Relaxed structures from a DFT study of the gas-phase protolysis SiCl(CH3)3 + CH3OH → SiCl(CH3)2(OCH3) + CH4

They can include metastable forms and fragments. Learned potentials proposed many of the starting structures.

A free molecule (3 C, 1 Cl, 9 H, 1 O and 1 Si atoms, singlet), relaxed in ωB97X-D3(BJ):
15
pbc="F F F"
C 1.275 -1.034 -1.613
H 1.142 -1.455 -2.62
H 1.459 -1.864 -0.908
H 2.157 -0.372 -1.618
O 0.102 -0.316 -1.271
Si -0.092 0.479 0.147
C -1.711 1.366 0.067
H -1.875 1.958 0.98
H -2.538 0.646 -0.038
H -1.732 2.047 -0.797
C 0.071 -0.657 1.606
H -0.697 -1.446 1.57
H 1.062 -1.136 1.631
H -0.052 -0.095 2.545
Cl 1.43 1.879 0.319
